Relaxed structures from a DFT study of interstitial H near the interface of SiO2 on Si(001) (model 3)

They can include metastable forms and reference structures, such as a clean host or a free molecule. Learned potentials proposed many of the starting structures, and made any amorphous part.

A periodic cell (H7O69Si133, charge -1), relaxed in r2SCAN:
209
Lattice="10.8886 0 0 0 10.8886 0 0.5359 0.1607 30.0152" pbc="T T T"
O 2.814 8.191 0.144
O 8.322 2.703 0.243
Si 4.405 4.105 0.63
Si 1.658 7.1 0.597
Si 3.935 9.315 0.616
Si 1.283 1.296 0.715
Si 9.144 9.1 0.739
Si 7.251 1.56 0.768
Si 9.433 3.778 0.828
Si 7.456 7.378 0.763
Si 2.822 5.41 1.841
Si 5.581 8.211 1.936
Si 2.831 0.035 1.96
Si 8.324 5.52 1.966
Si 0.095 8.206 1.963
Si 5.679 2.768 2.053
Si 8.304 10.844 2.092
Si 0.048 2.628 2.176
Si 4.229 1.383 3.325
Si 1.495 4.091 3.322
Si 4.227 6.762 3.255
Si 1.461 9.566 3.341
Si 6.987 4.161 3.397
Si 9.719 6.789 3.375
Si 6.846 9.565 3.406
Si 9.637 1.266 3.514
Si 2.86 8.152 4.63
Si 2.861 2.737 4.692
Si 0.169 5.434 4.737
Si 5.562 5.468 4.72
Si 8.285 8.166 4.691
Si 5.537 0.039 4.763
Si 8.298 2.735 4.757
Si 0.15 10.845 4.814
Si 1.509 1.373 6.092
Si 6.921 1.39 6.109
Si 4.215 4.093 6.077
Si 9.688 4.073 6.098
Si 1.53 6.815 6.063
Si 6.935 6.82 6.082
Si 4.181 9.514 6.06
Si 9.638 9.492 6.113
Si 8.304 5.438 7.427
Si 2.868 5.457 7.449
Si 0.143 8.141 7.437
Si 5.564 8.183 7.438
Si 2.845 10.879 7.439
Si 0.145 2.713 7.468
Si 5.569 2.745 7.455
Si 8.292 10.896 7.454
Si 4.207 1.365 8.783
Si 9.659 1.357 8.835
Si 1.511 4.08 8.809
Si 6.952 4.09 8.813
Si 4.226 6.817 8.827
Si 9.681 6.775 8.79
Si 1.481 9.521 8.805
Si 6.916 9.544 8.81
Si 8.306 8.148 10.109
Si 2.877 2.72 10.163
Si 8.294 2.728 10.199
Si 11.025 5.412 10.168
Si 5.604 5.451 10.175
Si 2.847 8.182 10.184
Si 5.552 10.927 10.16
Si 11.024 10.872 10.183
Si 1.522 1.355 11.52
Si 4.251 4.075 11.53
Si 1.494 6.772 11.519
Si 6.991 6.804 11.519
Si 9.626 9.491 11.497
Si 4.2 9.586 11.536
Si 6.885 1.391 11.555
Si 9.679 4.071 11.57
Si 10.953 8.085 12.842
Si 5.631 8.224 12.793
Si 8.222 10.837 12.822
Si 11.053 2.676 12.889
Si 2.901 5.432 12.87
Si 8.328 5.448 12.94
Si 5.571 2.77 12.992
Si 2.851 10.932 12.956
Si 9.612 1.261 14.123
Si 4.325 6.863 14.122
Si 1.42 9.45 14.128
Si 1.554 4.049 14.228
Si 6.923 9.507 14.277
Si 4.215 1.413 14.396
Si 6.977 4.14 14.365
Si 9.659 6.793 14.358
Si 2.885 8.168 15.387
Si 10.874 10.688 15.495
Si 8.394 2.656 15.565
Si 11.118 5.402 15.597
Si 5.74 5.752 15.632
Si 8.294 8.205 15.704
Si 5.603 10.889 15.679
Si 3.041 2.987 15.762
O 1.051 0.896 16.104
Si 10.118 3.669 16.804
Si 1.815 6.672 16.797
Si 3.973 9.624 16.835
Si 4.17 4.671 16.869
Si 7.286 1.117 16.962
Si 9.45 9.678 17.115
Si 0.82 2.02 17.249
Si 6.844 7.14 17.221
O 2.341 2.608 17.252
O 2.99 5.684 17.42
H 3.02 10.566 17.482
O 8.36 10.888 17.499
O 1.069 7.68 17.808
O 4.952 4.01 18.137
O 6.694 1.982 18.22
H 9.709 4.045 18.169
Si 5.324 8.548 18.355
O 9.948 8.927 18.439
O 11.205 1.233 18.569
O 9.407 6.497 18.756
Si 6.259 3.404 18.864
O 7.497 4.448 18.856
Si 10.812 7.415 19.028
Si 7.915 6.029 19.065
O 5.933 9.832 19.212
H 0.628 6.154 19.444
O 4.738 7.522 19.511
Si 10.9 1.243 20.151
O 5.803 3.133 20.379
O 9.302 1.169 20.483
O 11.117 8.146 20.5
O 0.619 2.618 20.715
O 7.69 6.291 20.681
Si 5.63 10.396 20.705
O 4.649 0.788 20.768
O 0.697 10.816 20.797
O 3.224 2.947 21.032
Si 4.545 7.662 21.117
Si 4.693 2.339 21.233
O 7.024 10.866 21.348
Si 10.941 9.445 21.395
O 1.559 4.936 21.5
O 3.028 7.248 21.478
O 4.903 9.195 21.528
Si 8.582 0.235 21.605
Si 1.754 3.323 21.608
O 9.355 9.712 21.673
O 5.509 6.682 21.963
Si 7.004 6.101 22.132
Si 2.319 6.08 22.337
O 6.971 4.548 22.629
O 5.199 2.517 22.77
O 0.773 9.222 22.836
O 8.711 0.979 23.035
O 1.531 2.761 23.108
O 3.484 5.268 23.127
O 7.719 6.947 23.326
O 1.371 6.73 23.467
Si 6.195 3.498 23.594
H 1.988 3.191 23.837
Si 0.661 8.089 23.966
O 10.02 7.731 24.266
Si 8.079 1.21 24.487
O 7.196 2.566 24.459
O 5.338 4.356 24.673
Si 3.923 5.121 24.656
Si 8.574 7.205 24.671
O 7.177 10.803 24.918
O 2.748 4.206 25.319
O 1.327 8.618 25.332
O 4.045 6.566 25.359
O 9.313 1.43 25.516
O 8.704 5.805 25.503
O 7.934 8.349 25.642
O 5.425 8.834 25.736
Si 6.88 9.549 25.909
H 2.834 10.589 25.86
O 0.757 2.683 26.166
Si 4.538 7.661 26.44
Si 2.143 9.438 26.45
Si 10.148 2.23 26.634
Si 2.037 3.56 26.613
O 9.351 3.606 26.977
Si 8.965 5.186 26.973
O 3.245 8.4 27.079
O 3.123 2.607 27.336
O 5.293 4.151 27.423
O 6.94 10.171 27.417
O 1.637 4.771 27.598
O 5.402 6.838 27.553
O 1.119 9.984 27.585
O 5.385 1.44 27.733
O 10.186 6.023 27.673
O 7.607 5.361 27.83
O 10.338 1.19 27.873
Si 4.576 2.812 28.009
Si 6.025 5.444 28.102
Si 6.16 0.22 28.481
Si 0.574 5.525 28.547
Si 11.015 10.778 28.581
O 9.913 9.739 29.176
O 1.369 6.727 29.284
H 7.708 7.299 29.345
O 5.1 10.183 29.289
O 7.217 0.915 29.481
O 4.423 3.099 29.599
O 10.9 4.451 29.607
H 2.344 2.383 29.725
O 5.772 5.347 29.709
O 0.919 0.358 29.908

A periodic cell (H7O69Si133, charge +1), relaxed in r2SCAN:
209
Lattice="10.8886 0 0 0 10.8886 0 0.5359 0.1607 30.0152" pbc="T T T"
O 2.813 8.186 0.144
O 8.318 2.706 0.231
Si 4.393 4.103 0.622
Si 1.656 7.097 0.593
Si 3.928 9.309 0.62
Si 1.289 1.272 0.698
Si 9.139 9.096 0.735
Si 7.248 1.564 0.758
Si 9.436 3.772 0.814
Si 7.452 7.375 0.753
Si 2.818 5.409 1.838
Si 5.58 8.206 1.93
Si 2.834 0.033 1.959
Si 5.679 2.773 2.043
Si 8.328 5.518 1.95
Si 0.094 8.21 1.958
Si 8.303 10.847 2.083
Si 0.048 2.613 2.155
Si 4.225 6.761 3.249
Si 4.233 1.384 3.311
Si 1.489 4.082 3.304
Si 1.462 9.571 3.337
Si 6.989 4.167 3.384
Si 9.719 6.79 3.359
Si 6.845 9.565 3.392
Si 9.638 1.269 3.505
Si 2.861 8.157 4.621
Si 5.539 0.043 4.746
Si 2.861 2.735 4.669
Si 8.301 2.744 4.743
Si 0.168 5.434 4.717
Si 5.566 5.471 4.71
Si 8.287 8.169 4.671
Si 0.157 10.856 4.807
Si 4.212 4.087 6.05
Si 1.527 6.816 6.043
Si 4.187 9.521 6.048
Si 1.519 1.386 6.088
Si 6.924 1.395 6.087
Si 9.688 4.085 6.084
Si 6.941 6.829 6.068
Si 9.64 9.499 6.088
Si 5.569 2.748 7.43
Si 2.868 5.451 7.415
Si 8.312 5.454 7.418
Si 0.14 8.15 7.412
Si 5.575 8.193 7.423
Si 2.861 10.889 7.431
Si 8.297 10.903 7.424
Si 0.151 2.736 7.454
Si 4.232 1.37 8.78
Si 9.659 1.37 8.796
Si 1.508 4.11 8.804
Si 6.943 4.1 8.78
Si 4.231 6.803 8.778
Si 9.679 6.807 8.785
Si 1.486 9.523 8.774
Si 6.938 9.556 8.793
Si 2.886 2.739 10.133
Si 8.288 2.74 10.149
Si 5.61 5.466 10.148
Si 2.853 8.154 10.122
Si 8.308 8.172 10.124
Si 11.019 10.879 10.135
Si 11.034 5.472 10.169
Si 5.593 10.93 10.159
Si 4.237 9.508 11.448
Si 1.523 1.354 11.453
Si 4.252 4.1 11.499
Si 9.636 4.124 11.496
Si 1.51 6.83 11.548
Si 6.971 6.824 11.518
Si 9.649 9.526 11.499
Si 6.937 1.404 11.558
Si 11.033 2.733 12.747
Si 5.61 8.207 12.84
Si 2.871 10.84 12.788
Si 5.578 2.789 12.937
Si 2.932 5.469 12.869
Si 8.31 5.48 12.924
Si 10.987 8.184 12.894
Si 8.29 10.869 12.867
Si 9.696 1.391 14.114
Si 1.489 4.083 14.107
Si 4.245 1.253 14.162
Si 4.292 6.872 14.229
Si 1.507 9.541 14.21
Si 6.937 4.175 14.34
Si 9.666 6.84 14.322
Si 6.934 9.532 14.274
Si 2.672 2.476 15.344
Si 11.117 0.137 15.515
Si 8.377 2.725 15.508
Si 11.111 5.425 15.546
Si 2.857 8.183 15.55
Si 5.676 5.673 15.723
Si 8.336 8.26 15.695
Si 5.593 10.911 15.658
O 1.398 1.462 16.203
O 3.524 3.157 16.555
Si 10.01 3.797 16.785
Si 7.252 1.223 16.895
Si 1.765 6.583 16.888
Si 4.04 9.649 16.911
Si 9.499 9.908 16.97
Si 4.154 4.574 17.094
Si 6.908 7.128 17.268
O 8.352 0.107 17.422
O 2.906 5.552 17.467
Si 0.708 2.31 17.576
H 3.091 10.59 17.581
O 6.682 2.105 18.143
H 9.571 4.281 18.099
O 1.016 7.251 18.165
H 1.846 2.93 18.261
O 10.013 9.101 18.297
O 5 4.192 18.411
Si 5.385 8.541 18.421
O 10.956 1.15 18.519
Si 6.31 3.436 18.988
O 7.564 4.469 19.032
O 9.511 6.519 18.959
Si 10.595 7.728 18.973
Si 7.953 6.058 19.191
O 6.001 9.792 19.309
O 4.721 7.5 19.509
Si 10.818 1.165 20.155
O 5.89 2.978 20.456
O 11.043 8.098 20.475
O 9.247 1.119 20.562
O 0.646 2.526 20.622
O 0.653 10.725 20.734
O 4.627 0.713 20.836
O 7.707 6.373 20.774
Si 5.622 10.332 20.804
O 3.247 2.902 20.979
Si 4.5 7.597 21.124
Si 4.696 2.27 21.283
O 1.549 4.88 21.388
O 2.973 7.184 21.44
Si 10.919 9.396 21.435
Si 1.762 3.264 21.54
O 6.994 10.802 21.489
O 4.865 9.117 21.567
Si 8.555 0.183 21.71
O 9.338 9.656 21.695
O 5.45 6.588 21.94
Si 6.959 6.084 22.198
Si 2.277 6.004 22.305
O 6.96 4.514 22.623
O 5.151 2.497 22.819
O 0.797 9.137 22.82
O 1.507 2.712 23.031
O 8.749 0.921 23.118
O 3.429 5.199 23.103
O 1.285 6.635 23.404
O 7.596 6.941 23.411
Si 6.177 3.479 23.615
H 1.941 3.122 23.788
Si 0.618 7.998 23.96
O 9.952 7.704 24.174
O 7.187 2.546 24.458
Si 8.063 1.187 24.552
Si 3.886 5.098 24.643
O 5.323 4.37 24.661
Si 8.536 7.194 24.708
O 7.145 10.786 24.941
O 2.726 4.167 25.298
O 3.997 6.56 25.309
O 1.269 8.495 25.333
O 8.713 5.795 25.517
O 9.277 1.414 25.589
O 7.947 8.352 25.684
O 5.42 8.799 25.717
H 2.743 10.516 25.741
Si 6.859 9.529 25.935
O 0.734 2.674 26.163
Si 4.509 7.638 26.41
Si 2.091 9.385 26.41
Si 2.016 3.548 26.612
Si 10.139 2.229 26.679
O 9.344 3.607 27.012
Si 8.956 5.185 27
O 3.22 8.387 27.046
O 3.101 2.601 27.34
O 5.281 4.129 27.413
O 6.913 10.151 27.436
O 5.363 6.807 27.517
O 1.08 9.963 27.537
O 1.62 4.782 27.569
O 5.365 1.428 27.729
O 10.17 6.031 27.695
O 7.585 5.366 27.828
O 10.355 1.2 27.918
Si 4.557 2.799 28.01
Si 6 5.43 28.09
Si 6.141 0.217 28.489
Si 0.572 5.526 28.544
Si 11.022 10.757 28.578
O 9.91 9.73 29.174
O 1.373 6.723 29.281
H 7.699 7.3 29.336
O 5.082 10.186 29.3
O 7.205 0.918 29.478
O 4.41 3.092 29.6
O 10.915 4.44 29.602
H 2.333 2.367 29.707
O 5.746 5.349 29.697
O 0.965 0.299 29.894

A periodic cell (H7O69Si133, charge +1), relaxed in r2SCAN:
209
Lattice="10.8886 0 0 0 10.8886 0 0.5359 0.1607 30.0152" pbc="T T T"
O 2.814 8.191 0.146
O 8.322 2.709 0.232
Si 4.39 4.098 0.622
Si 1.657 7.1 0.589
Si 3.929 9.313 0.626
Si 1.291 1.276 0.697
Si 9.143 9.096 0.742
Si 7.254 1.564 0.754
Si 9.437 3.779 0.816
Si 7.453 7.381 0.759
Si 2.821 5.414 1.836
Si 5.583 8.215 1.935
Si 2.839 0.042 1.962
Si 5.685 2.776 2.04
Si 8.331 5.525 1.954
Si 0.1 8.213 1.958
Si 8.312 10.853 2.084
Si 0.055 2.623 2.154
Si 4.229 6.768 3.249
Si 4.24 1.395 3.314
Si 1.495 4.094 3.306
Si 1.466 9.578 3.336
Si 6.993 4.172 3.383
Si 9.724 6.799 3.361
Si 6.851 9.577 3.394
Si 9.646 1.278 3.505
Si 2.87 8.17 4.622
Si 5.551 0.059 4.749
Si 2.874 2.755 4.672
Si 8.312 2.757 4.743
Si 0.178 5.45 4.718
Si 5.575 5.484 4.708
Si 8.297 8.184 4.672
Si 0.166 10.866 4.806
Si 1.536 6.833 6.047
Si 4.197 9.538 6.046
Si 1.531 1.398 6.08
Si 6.936 1.412 6.092
Si 4.226 4.11 6.057
Si 9.7 4.101 6.082
Si 6.95 6.843 6.064
Si 9.649 9.514 6.092
Si 0.172 2.753 7.443
Si 5.587 2.771 7.435
Si 2.884 5.481 7.422
Si 8.326 5.474 7.414
Si 0.154 8.17 7.418
Si 5.59 8.215 7.417
Si 2.878 10.914 7.429
Si 8.311 10.923 7.43
Si 4.249 1.394 8.783
Si 9.682 1.396 8.79
Si 1.535 4.116 8.796
Si 6.964 4.125 8.785
Si 4.244 6.846 8.786
Si 9.692 6.821 8.786
Si 1.498 9.557 8.771
Si 6.947 9.573 8.795
Si 2.913 2.76 10.148
Si 8.322 2.768 10.15
Si 5.625 5.5 10.14
Si 11.055 5.466 10.147
Si 2.876 8.219 10.132
Si 8.324 8.195 10.122
Si 11.045 10.921 10.137
Si 5.607 0.067 10.161
Si 1.55 1.386 11.48
Si 6.975 1.416 11.543
Si 4.289 4.13 11.507
Si 9.681 4.13 11.513
Si 1.522 6.845 11.491
Si 6.98 6.851 11.516
Si 4.234 9.592 11.493
Si 9.666 9.567 11.478
Si 11.065 2.736 12.798
Si 2.965 5.534 12.836
Si 11.008 8.192 12.813
Si 5.62 8.256 12.824
Si 5.661 2.836 12.926
Si 8.336 5.495 12.899
Si 2.877 10.925 12.885
Si 8.323 10.904 12.875
Si 1.501 4.172 14.104
Si 4.299 1.389 14.237
Si 9.742 1.367 14.171
Si 4.313 6.918 14.216
Si 9.652 6.91 14.248
Si 1.495 9.488 14.17
Si 6.928 9.578 14.258
Si 7.037 4.169 14.355
Si 3.085 3.026 15.34
Si 11.093 5.563 15.486
Si 11.072 10.843 15.529
Si 8.483 2.733 15.591
Si 2.877 8.209 15.561
Si 5.726 5.689 15.654
Si 8.278 8.236 15.653
Si 5.629 10.967 15.675
O 1.36 0.833 16.337
Si 10.13 3.927 16.801
Si 7.319 1.196 16.942
Si 4.1 4.523 16.869
Si 1.778 6.6 16.886
Si 4.089 9.666 16.907
Si 9.463 9.796 16.951
O 0.661 3.163 17.181
Si 6.911 7.101 17.252
O 2.917 5.519 17.396
O 8.361 10.916 17.437
Si 1.188 1.729 17.686
H 3.195 10.556 17.691
O 4.911 3.863 18.099
H 9.597 4.307 18.104
O 1.038 7.181 18.211
H 2.486 1.883 18.349
O 6.76 1.984 18.256
O 9.995 8.997 18.276
Si 5.407 8.515 18.406
O 10.935 1.033 18.599
Si 6.239 3.372 18.899
O 7.439 4.467 18.906
O 9.507 6.455 18.99
Si 10.596 7.663 18.992
Si 7.934 6.017 19.158
O 6.039 9.746 19.311
O 4.715 7.479 19.487
Si 10.764 1.131 20.213
O 5.733 3.114 20.388
O 11.034 8.079 20.487
O 9.19 1.071 20.593
O 0.577 2.516 20.638
O 4.658 0.736 20.736
O 7.668 6.298 20.742
Si 5.608 10.321 20.778
O 0.615 10.721 20.844
O 3.162 2.837 21.033
Si 4.472 7.596 21.101
Si 4.651 2.276 21.248
O 1.517 4.863 21.403
O 2.953 7.152 21.418
O 4.783 9.135 21.519
Si 10.889 9.357 21.472
O 6.954 10.752 21.539
Si 1.685 3.244 21.572
Si 8.519 0.121 21.74
O 9.299 9.591 21.713
O 5.441 6.624 21.939
Si 6.933 6.062 22.18
Si 2.273 5.979 22.304
O 6.918 4.497 22.614
O 5.166 2.45 22.771
O 0.769 9.088 22.854
O 8.75 0.856 23.145
O 1.397 2.725 23.068
O 3.44 5.174 23.084
O 1.311 6.604 23.433
O 7.597 6.908 23.389
Si 6.16 3.44 23.597
H 1.837 3.133 23.822
Si 0.609 7.948 23.99
O 9.949 7.628 24.191
O 7.185 2.521 24.435
Si 8.056 1.163 24.564
Si 3.877 5.068 24.631
O 5.291 4.3 24.657
Si 8.514 7.155 24.703
O 7.127 10.775 24.963
O 2.695 4.167 25.288
O 4.016 6.528 25.3
O 1.24 8.455 25.369
O 8.664 5.759 25.526
O 9.265 1.405 25.603
O 7.934 8.329 25.666
O 5.41 8.782 25.72
H 2.738 10.468 25.73
Si 6.851 9.507 25.941
O 0.73 2.665 26.176
Si 4.51 7.61 26.406
Si 2.087 9.351 26.421
Si 2.016 3.541 26.614
Si 10.135 2.216 26.689
O 9.34 3.592 27.028
Si 8.952 5.169 27.008
O 3.217 8.346 27.047
O 3.118 2.598 27.324
O 5.305 4.118 27.416
O 6.911 10.121 27.447
O 5.376 6.792 27.513
O 1.633 4.769 27.583
O 1.098 9.951 27.556
O 5.376 1.419 27.727
O 10.182 6.022 27.669
O 10.36 1.184 27.924
O 7.601 5.359 27.865
Si 4.569 2.791 28.005
Si 6.011 5.42 28.099
Si 6.149 0.207 28.491
Si 0.576 5.527 28.538
Si 11.03 10.746 28.587
O 9.916 9.719 29.178
O 1.372 6.728 29.275
H 7.699 7.309 29.341
O 5.083 10.191 29.307
O 7.216 0.911 29.476
O 4.411 3.087 29.595
O 10.908 4.453 29.601
H 2.328 2.362 29.693
O 5.74 5.349 29.703
O 0.964 0.296 29.908

A periodic cell (H7O69Si133, charge +1), relaxed in HSE06:
209
Lattice="10.8886 0 0 0 10.8886 0 0.5359 0.1607 30.0152" pbc="T T T"
O 2.82 8.176 0.178
O 8.314 2.704 0.266
Si 4.401 4.109 0.636
Si 1.665 7.087 0.62
Si 3.933 9.3 0.649
Si 1.293 1.26 0.715
Si 7.248 1.559 0.781
Si 9.434 3.766 0.844
Si 7.463 7.373 0.791
Si 9.15 9.097 0.761
Si 2.831 5.409 1.864
Si 2.829 0.018 1.983
Si 8.33 5.512 1.983
Si 0.098 8.201 1.979
Si 5.585 8.201 1.956
Si 5.674 2.768 2.058
Si 8.305 10.843 2.105
Si 0.052 2.603 2.171
Si 4.23 1.377 3.325
Si 1.493 4.075 3.317
Si 4.231 6.758 3.274
Si 6.984 4.16 3.402
Si 9.722 6.785 3.38
Si 1.46 9.56 3.36
Si 6.848 9.561 3.411
Si 9.639 1.264 3.523
Si 2.863 8.15 4.639
Si 2.86 2.729 4.682
Si 0.173 5.427 4.728
Si 5.566 5.466 4.728
Si 8.288 8.165 4.684
Si 5.538 0.04 4.758
Si 8.3 2.739 4.755
Si 0.156 10.85 4.822
Si 1.518 1.381 6.097
Si 6.923 1.391 6.096
Si 4.21 4.081 6.06
Si 9.688 4.081 6.091
Si 1.528 6.809 6.054
Si 6.942 6.824 6.078
Si 4.188 9.517 6.057
Si 9.639 9.494 6.098
Si 5.568 2.743 7.434
Si 2.867 5.445 7.422
Si 8.312 5.449 7.422
Si 0.14 8.144 7.415
Si 5.574 8.189 7.428
Si 2.86 10.885 7.436
Si 8.295 10.899 7.428
Si 0.148 2.731 7.458
Si 4.23 1.366 8.78
Si 9.656 1.366 8.797
Si 1.504 4.106 8.805
Si 6.941 4.096 8.778
Si 4.229 6.799 8.779
Si 9.678 6.803 8.785
Si 1.484 9.518 8.773
Si 6.935 9.553 8.795
Si 2.883 2.734 10.128
Si 8.282 2.735 10.145
Si 5.608 5.462 10.143
Si 2.849 8.149 10.119
Si 8.306 8.168 10.119
Si 11.016 10.874 10.129
Si 11.032 5.469 10.165
Si 5.59 10.927 10.155
Si 1.52 1.349 11.443
Si 4.232 9.506 11.439
Si 4.248 4.096 11.489
Si 9.63 4.123 11.484
Si 1.506 6.827 11.544
Si 6.968 6.822 11.508
Si 9.646 9.523 11.489
Si 6.931 1.401 11.553
Si 11.027 2.73 12.725
Si 5.604 8.204 12.825
Si 2.867 10.836 12.777
Si 5.57 2.785 12.927
Si 2.93 5.464 12.856
Si 8.305 5.478 12.909
Si 10.983 8.184 12.883
Si 8.285 10.863 12.854
Si 9.689 1.39 14.089
Si 1.481 4.077 14.083
Si 4.237 1.248 14.152
Si 4.287 6.87 14.212
Si 1.503 9.541 14.197
Si 6.928 4.178 14.32
Si 9.658 6.84 14.304
Si 6.926 9.527 14.256
Si 2.656 2.471 15.329
Si 11.11 0.144 15.494
Si 8.367 2.723 15.475
Si 11.107 5.423 15.514
Si 2.855 8.181 15.531
Si 5.587 10.903 15.64
Si 5.672 5.677 15.705
Si 8.323 8.256 15.675
O 1.379 1.459 16.187
O 3.507 3.163 16.53
Si 9.997 3.8 16.745
Si 7.246 1.224 16.867
Si 1.759 6.579 16.861
Si 4.04 9.64 16.895
Si 9.488 9.907 16.936
Si 4.145 4.573 17.068
Si 6.901 7.126 17.258
O 8.345 0.107 17.385
O 2.901 5.553 17.439
Si 0.688 2.317 17.555
H 3.091 10.581 17.56
H 9.543 4.306 18.044
O 6.682 2.112 18.11
O 0.999 7.24 18.131
H 1.83 2.939 18.228
O 10.009 9.093 18.252
O 4.999 4.187 18.376
Si 5.381 8.539 18.416
O 10.932 1.177 18.514
Si 10.589 7.731 18.943
Si 6.306 3.436 18.959
O 7.557 4.47 19.007
O 9.502 6.526 18.952
Si 7.95 6.053 19.18
O 5.99 9.796 19.293
O 4.735 7.504 19.515
Si 10.817 1.189 20.149
O 5.881 2.982 20.425
O 11.048 8.122 20.434
O 9.255 1.151 20.581
O 0.657 2.543 20.609
O 0.65 10.745 20.711
O 4.628 0.72 20.816
O 7.704 6.353 20.764
Si 5.621 10.341 20.785
O 3.248 2.909 20.977
Si 4.515 7.609 21.129
Si 4.697 2.275 21.263
O 1.56 4.888 21.403
O 2.993 7.185 21.442
Si 10.917 9.412 21.4
Si 1.767 3.272 21.539
O 6.998 10.812 21.457
O 4.866 9.135 21.557
Si 8.554 0.19 21.7
O 9.337 9.666 21.654
O 5.476 6.626 21.959
Si 6.976 6.089 22.2
Si 2.284 6.018 22.312
O 6.945 4.524 22.631
O 5.16 2.495 22.793
O 0.784 9.151 22.787
O 1.507 2.709 23.022
O 8.736 0.888 23.127
O 3.428 5.22 23.123
O 1.284 6.664 23.391
O 7.652 6.931 23.401
Si 6.169 3.474 23.608
H 1.916 3.125 23.785
Si 0.63 8.032 23.947
O 9.975 7.74 24.214
O 7.183 2.54 24.439
Si 8.057 1.185 24.554
O 5.303 4.338 24.663
Si 3.882 5.093 24.659
Si 8.557 7.207 24.716
O 7.138 10.796 24.97
O 2.71 4.179 25.311
O 4.018 6.547 25.33
O 1.318 8.555 25.288
O 8.739 5.816 25.536
O 9.275 1.433 25.579
O 7.939 8.36 25.676
O 5.419 8.795 25.744
H 2.783 10.55 25.81
Si 6.854 9.533 25.953
O 0.739 2.667 26.177
Si 4.511 7.63 26.43
Si 2.107 9.401 26.42
Si 2.016 3.548 26.625
Si 10.138 2.228 26.679
O 9.354 3.613 27.014
Si 8.969 5.191 27.012
O 3.214 8.375 27.05
O 3.113 2.612 27.346
O 5.305 4.121 27.432
O 5.36 6.799 27.539
O 1.065 9.945 27.535
O 6.902 10.15 27.455
O 1.611 4.765 27.595
O 10.178 6.026 27.723
O 5.358 1.425 27.769
O 7.593 5.374 27.829
O 10.345 1.182 27.904
Si 4.562 2.804 28.028
Si 6.012 5.427 28.105
Si 6.14 0.214 28.517
Si 0.575 5.515 28.574
Si 11.02 10.752 28.578
O 9.921 9.731 29.202
O 1.386 6.699 29.313
O 5.093 10.182 29.337
H 7.714 7.288 29.376
O 7.205 0.914 29.503
O 4.399 3.115 29.611
O 10.908 4.441 29.634
O 5.763 5.344 29.711
H 2.372 2.361 29.751
O 0.976 0.313 29.877
